Relaxed crystal structures

ZrVSb (P-3m1), relaxed in r2SCAN:
{"group": "P-3m1", "cell": {"a": 4.818, "c": 5.814}, "sites": [["Zr", "1a", 0, 0, 0], ["Zr", "1b", 0, 0, 0.5], ["V", "2d", "1/3", "2/3", 0.2289], ["Sb", "2d", "1/3", "2/3", 0.7303]]}

ZrVSb (P-3m1), no spin, relaxed in r2SCAN:
{"group": "P-3m1", "cell": {"a": 4.51, "c": 6.561}, "sites": [["Zr", "1a", 0, 0, 0], ["Zr", "1b", 0, 0, 0.5], ["V", "2d", "1/3", "2/3", 0.1551], ["Sb", "2d", "1/3", "2/3", 0.7387]]}

TaVRu (I4mm), relaxed in r2SCAN:
{"group": "I4mm", "cell": {"a": 3.082, "c": 9.4}, "sites": [["Ru", "2a", 0, 0, 0], ["Ta", "2a", 0, 0, 0.3283], ["V", "2a", 0, 0, 0.6597]]}

VWRe (P4mm), relaxed in r2SCAN:
{"group": "P4mm", "cell": {"a": 3.074, "c": 9.229}, "sites": [["V", "1a", 0, 0, 0], ["Re", "1b", 0.5, 0.5, 0.1624], ["V", "1a", 0, 0, 0.3229], ["Re", "1b", 0.5, 0.5, 0.4869], ["W", "1a", 0, 0, 0.6591], ["W", "1b", 0.5, 0.5, 0.8343]]}

VGeAs (P4/nmm), relaxed in r2SCAN:
{"group": "P4/nmm", "origin": 2, "cell": {"a": 3.482, "c": 7.522}, "sites": [["V", "2c", 0.25, 0.25, 0.2606], ["Ge", "2a", 0.75, 0.25, 0], ["As", "2c", 0.25, 0.25, 0.6091]]}

VSiAs (I4mm), relaxed in r2SCAN:
{"group": "I4mm", "cell": {"a": 3.214, "c": 7.87}, "sites": [["V", "2a", 0, 0, 0], ["Si", "2a", 0, 0, 0.3394], ["As", "2a", 0, 0, 0.6595]]}

VSiAs (I4/mmm), relaxed in r2SCAN:
{"group": "I4/mmm", "cell": {"a": 3.38, "c": 15.237}, "sites": [["Si", "4c", 0, 0.5, 0], ["V", "4e", 0, 0, 0.1318], ["As", "4e", 0, 0, 0.3043]]}
